Relaxed structures: Im-3m Ta(100) on Pmmn Cu3Ge(001)

8 cells of Ta(100) on 4 of Cu3Ge(001), with [010] along [110]; the film is strained by +1.9% and −1.9% in the plane and +0.2% along its normal. The learned potential PET-MAD placed the film on the substrate, for up to three pairs of terminations. DFT then relaxed up to 6 Å on each side of the interface, with the rest of the substrate held and the rest of the film rigid, and the same atoms of each slab alone.

The interface (Cu72Ge24Ta56), relaxed in r2SCAN+rVV10:
152
Lattice="4.1576 5.2182 0 -8.3152 10.4363 0 0 0 38.4" pbc="T T F"
Ge -2.079 5.219 7.491
Ge 2.078 5.219 7.491
Ge -6.237 10.437 7.491
Ge -2.079 10.437 7.491
Cu -2.079 2.61 7.588
Cu 2.078 2.61 7.588
Cu -6.237 7.828 7.588
Cu -2.079 7.828 7.588
Cu 0 1.285 8.172
Cu 0 3.938 8.174
Cu -4.157 6.503 8.172
Cu 0 6.503 8.172
Cu -4.158 9.156 8.174
Cu 0 9.156 8.174
Cu -4.157 11.721 8.172
Cu -4.158 14.374 8.174
Cu -2.079 3.937 9.723
Cu 2.078 3.937 9.723
Cu -2.079 6.503 9.723
Cu 2.078 6.503 9.723
Cu -6.237 9.155 9.723
Cu -2.079 9.155 9.723
Cu -6.237 11.721 9.723
Cu -2.079 11.721 9.723
Cu -0.002 0.004 10.426
Ge 0.001 2.612 10.383
Cu -4.159 5.222 10.426
Cu -0.002 5.222 10.426
Ge -4.156 7.83 10.383
Ge 0.001 7.83 10.383
Cu -4.159 10.44 10.426
Ge -4.156 13.048 10.383
Cu -2.078 2.609 11.901
Cu 2.079 2.609 11.901
Cu -6.236 7.827 11.901
Cu -2.078 7.827 11.901
Ge -2.078 5.217 11.981
Ge 2.08 5.217 11.981
Ge -6.236 10.435 11.981
Ge -2.078 10.435 11.981
Cu 0 1.298 12.655
Cu 0 3.92 12.655
Cu -4.158 6.516 12.655
Cu 0 6.516 12.655
Cu -4.158 9.138 12.655
Cu 0 9.138 12.655
Cu -4.158 11.734 12.655
Cu -4.158 14.356 12.655
Cu -2.079 3.907 14.133
Cu 2.079 3.907 14.133
Cu -2.079 6.529 14.133
Cu 2.079 6.529 14.133
Cu -6.236 9.125 14.133
Cu -2.079 9.125 14.133
Cu -6.236 11.747 14.133
Cu -2.079 11.747 14.133
Ge -0.001 7.724 14.73
Ge -4.095 7.82 14.743
Cu -4.151 5.257 14.783
Ge -4.145 13.081 14.813
Cu 0.001 0.016 14.917
Ge -0.003 2.613 14.929
Cu -0.022 5.19 14.877
Cu -4.215 10.444 14.988
Ge 2.013 5.224 16.347
Cu 2.15 2.729 16.367
Ge -2.044 5.099 16.412
Ge -2.144 10.468 16.366
Cu -2.043 2.621 16.535
Cu -2.378 7.796 16.52
Cu -5.679 8.028 16.456
Ge -6.314 10.518 16.534
Cu -0.145 8.964 16.689
Cu -4.145 6.126 17.13
Cu -0.054 6.35 17.136
Cu -3.803 12.497 17.118
Cu 0.14 1.547 17.221
Cu -4.169 10.193 17.703
Cu -4.527 14.737 17.686
Cu 0.771 3.898 18.359
Cu -4.117 8.005 18.54
Cu -6.422 9.034 18.526
Cu -1.733 9.263 18.533
Cu -2.096 6.207 18.605
Cu 2.296 6.222 18.56
Cu -1.969 11.711 18.564
Cu -5.862 12.202 18.588
Ge 0.619 8.072 18.719
Cu -1.591 3.806 19.651
Cu -4.268 5.508 19.772
Cu 0.052 5.941 19.792
Ge -3.606 12.782 19.849
Ge 0.371 1.785 19.859
Cu 2.621 4.207 19.94
Cu -5.043 10.251 19.995
Ge -2.578 7.946 20.262
Ta -5.121 7.795 21.078
Ta -2.677 10.453 21.095
Ta 2.278 6.584 21.229
Ta -0.138 8.476 21.215
Ta -7.513 9.858 21.216
Ta 0.346 3.973 21.398
Ta -2.182 5.703 21.393
Ta -5.605 12.39 21.401
Ta -5.16 10.077 22.834
Ta -0.496 10.763 22.826
Ta -3.132 12.728 22.803
Ta 0.501 1.625 22.913
Ta -2.033 3.556 22.945
Ta 2.647 4.277 22.912
Ta 0.047 6.221 22.935
Ta -2.607 8.164 22.91
Ta -2.335 5.884 24.513
Ta 2.366 6.522 24.541
Ta -4.93 7.823 24.49
Ta -0.266 8.507 24.526
Ta -7.491 9.776 24.506
Ta -2.827 10.446 24.488
Ta -5.418 12.372 24.497
Ta 0.312 3.919 24.552
Ta 0.546 1.633 26.173
Ta -2.053 3.59 26.173
Ta 2.624 4.242 26.173
Ta 0.026 6.199 26.173
Ta -2.572 8.156 26.173
Ta -5.171 10.113 26.173
Ta -0.494 10.765 26.173
Ta -3.092 12.722 26.173
Ta 0.284 3.915 27.85
Ta -2.315 5.872 27.85
Ta 2.363 6.524 27.85
Ta -4.913 7.829 27.85
Ta -0.236 8.481 27.85
Ta -7.512 9.786 27.85
Ta -2.834 10.438 27.85
Ta -5.433 12.395 27.85
Ta 0.54 1.631 29.518
Ta -2.058 3.588 29.518
Ta 2.619 4.24 29.518
Ta 0.02 6.197 29.518
Ta -2.578 8.154 29.518
Ta -5.177 10.111 29.518
Ta -0.499 10.763 29.518
Ta -3.098 12.72 29.518
Ta 0.279 3.914 30.959
Ta -2.32 5.871 30.959
Ta 2.357 6.523 30.959
Ta -4.918 7.828 30.959
Ta -0.241 8.48 30.959
Ta -7.517 9.785 30.959
Ta -2.84 10.437 30.959
Ta -5.438 12.394 30.959

The strained slab of Im-3m Ta(100) alone (Ta56), relaxed in r2SCAN+rVV10:
56
Lattice="4.1576 5.2182 0 -8.3152 10.4363 0 0 0 23.04" pbc="T T F"
Ta 0.297 3.916 6.727
Ta -2.302 5.873 6.727
Ta 2.375 6.525 6.727
Ta -4.901 7.829 6.727
Ta -0.223 8.482 6.727
Ta -7.5 9.786 6.727
Ta -2.822 10.439 6.727
Ta -5.42 12.396 6.727
Ta 0.556 1.633 8.18
Ta -2.042 3.59 8.18
Ta 2.635 4.242 8.18
Ta 0.037 6.199 8.18
Ta -2.562 8.156 8.18
Ta -5.16 10.113 8.18
Ta -0.483 10.765 8.18
Ta -3.082 12.722 8.18
Ta 0.296 3.916 9.828
Ta -2.302 5.873 9.828
Ta 2.375 6.525 9.829
Ta -4.9 7.83 9.828
Ta -0.223 8.482 9.828
Ta -7.499 9.787 9.828
Ta -2.822 10.439 9.828
Ta -5.42 12.395 9.829
Ta 0.556 1.633 11.517
Ta -2.042 3.589 11.517
Ta 2.635 4.242 11.517
Ta 0.037 6.199 11.517
Ta -2.562 8.155 11.517
Ta -5.16 10.112 11.517
Ta -0.483 10.764 11.517
Ta -3.082 12.721 11.517
Ta 0.295 3.915 13.194
Ta -2.304 5.871 13.194
Ta 2.373 6.524 13.194
Ta -4.902 7.828 13.194
Ta -0.225 8.48 13.194
Ta -7.501 9.785 13.194
Ta -2.824 10.437 13.194
Ta -5.422 12.394 13.194
Ta 0.551 1.631 14.862
Ta -2.048 3.587 14.862
Ta 2.63 4.24 14.862
Ta 0.031 6.196 14.862
Ta -2.567 8.153 14.862
Ta -5.166 10.11 14.862
Ta -0.488 10.762 14.862
Ta -3.087 12.719 14.862
Ta 0.289 3.914 16.304
Ta -2.309 5.871 16.304
Ta 2.368 6.523 16.304
Ta -4.908 7.827 16.304
Ta -0.23 8.48 16.304
Ta -7.506 9.784 16.304
Ta -2.829 10.437 16.304
Ta -5.427 12.393 16.304

The interface (Cu72Ge24Ta56), relaxed in r2SCAN+rVV10:
152
Lattice="4.1576 5.2182 0 -8.3152 10.4363 0 0 0 38.4" pbc="T T F"
Cu -2.08 3.91 7.564
Cu 2.078 3.91 7.564
Cu -2.079 6.526 7.564
Cu 2.078 6.526 7.564
Cu -6.237 9.129 7.564
Cu -2.08 9.129 7.564
Cu -6.237 11.744 7.564
Cu -2.079 11.744 7.564
Ge -0.001 2.611 7.918
Ge -4.158 7.829 7.918
Ge -0.001 7.829 7.918
Ge -4.158 13.047 7.918
Cu 0.001 0.002 8.078
Cu -4.157 5.22 8.078
Cu 0.001 5.22 8.078
Cu -4.157 10.438 8.078
Cu 2.076 2.609 9.714
Ge -2.079 5.218 9.706
Ge 2.078 5.218 9.706
Cu -2.081 7.828 9.714
Cu 2.076 7.828 9.714
Ge -6.237 10.436 9.706
Ge -2.079 10.436 9.706
Cu -2.081 13.046 9.714
Cu -0.002 1.315 10.328
Cu -0.004 3.904 10.327
Cu -4.16 6.533 10.328
Cu -0.002 6.533 10.328
Cu -4.161 9.122 10.327
Cu -0.004 9.122 10.327
Cu -4.16 11.751 10.328
Cu -4.161 14.34 10.327
Cu -2.081 3.916 11.875
Cu 2.077 3.916 11.875
Cu -2.08 6.521 11.876
Cu 2.078 6.521 11.876
Cu -6.238 9.134 11.875
Cu -2.081 9.134 11.875
Cu -6.237 11.739 11.876
Cu -2.08 11.739 11.876
Ge 0 2.609 12.544
Ge -4.158 7.827 12.544
Ge 0 7.827 12.544
Ge -4.158 13.045 12.544
Cu 0 0 12.586
Cu -4.158 5.218 12.586
Cu 0 5.218 12.586
Cu -4.158 10.436 12.586
Cu -2.079 2.609 14.072
Cu 2.079 2.609 14.072
Ge -2.079 5.218 14.114
Ge 2.079 5.218 14.114
Cu -6.236 7.827 14.072
Cu -2.079 7.827 14.072
Ge -6.236 10.436 14.114
Ge -2.079 10.436 14.114
Cu -0.013 1.385 14.714
Cu -4.205 9.14 14.815
Cu 0.026 9.105 14.781
Cu -4.127 11.74 14.801
Cu -4.184 14.298 14.824
Cu 0.073 3.957 14.925
Cu -0.077 6.484 14.921
Cu -4.118 6.551 14.914
Cu -2.081 9.11 16.216
Cu -6.199 11.763 16.185
Cu -2.006 3.898 16.281
Cu 2.064 6.53 16.251
Cu -6.34 9.053 16.343
Cu -2.05 11.665 16.271
Cu 2.14 3.92 16.456
Cu -2.154 6.523 16.513
Cu 0.06 0.158 16.767
Cu -0.061 10.238 16.989
Ge 0.077 2.639 17.108
Ge -0.008 7.77 17.062
Ge -4.159 8.32 17.107
Ge -4.144 12.748 17.123
Cu 0.182 5.263 17.488
Cu -3.285 10.527 18.253
Ge -2.013 4.898 18.545
Cu 2.063 7.723 18.454
Cu -6.312 12.407 18.524
Cu -1.881 12.676 18.506
Ge 2.604 5.372 18.558
Cu -3.649 6.588 18.642
Cu -1.786 8.528 18.592
Cu -3.449 14.57 18.623
Cu -0.167 1.8 19.744
Cu 1.141 4.066 19.747
Cu -0.841 6.513 19.746
Cu -3.938 8.57 19.847
Cu 0.462 8.877 19.803
Cu -4.197 12.584 19.776
Ge -5.969 10.355 19.946
Ge -1.501 10.749 19.97
Ta -1.062 3.952 21.036
Ta 1.424 6.582 20.997
Ta -4.471 15.041 21.067
Ta -3.317 6.035 21.199
Ta -6.104 7.963 21.218
Ta -6.471 12.571 21.33
Ta -1.498 8.485 21.365
Ta -3.85 10.58 21.409
Ta -0.572 1.714 22.73
Ta 1.462 4.384 22.747
Ta 0.976 8.868 22.749
Ta -1.035 6.228 22.765
Ta -6.301 10.226 22.838
Ta -1.558 10.879 22.85
Ta -3.732 8.244 22.881
Ta -4.195 12.864 22.859
Ta -0.848 3.996 24.408
Ta 1.263 6.612 24.405
Ta -1.327 8.553 24.441
Ta -6.575 12.517 24.419
Ta -3.409 5.95 24.454
Ta -6.036 7.939 24.471
Ta -3.945 10.549 24.484
Ta -4.487 15.125 24.453
Ta -0.572 1.731 26.101
Ta 1.507 4.34 26.101
Ta -1.091 6.297 26.101
Ta -3.69 8.254 26.101
Ta 0.987 8.906 26.101
Ta -6.288 10.211 26.101
Ta -1.611 10.863 26.101
Ta -4.21 12.82 26.101
Ta -0.833 4.013 27.777
Ta -3.432 5.97 27.777
Ta 1.245 6.622 27.777
Ta -6.03 7.927 27.777
Ta -1.353 8.579 27.777
Ta -3.952 10.536 27.777
Ta -6.55 12.493 27.777
Ta -4.471 15.102 27.777
Ta -0.577 1.729 29.445
Ta 1.502 4.338 29.445
Ta -1.097 6.295 29.445
Ta -3.695 8.252 29.445
Ta 0.982 8.904 29.445
Ta -6.294 10.208 29.445
Ta -1.617 10.861 29.445
Ta -4.215 12.818 29.445
Ta -0.839 4.012 30.887
Ta -3.437 5.969 30.887
Ta 1.24 6.621 30.887
Ta -6.036 7.926 30.887
Ta -1.358 8.578 30.887
Ta -3.957 10.535 30.887
Ta -6.556 12.492 30.887
Ta -4.477 15.101 30.887
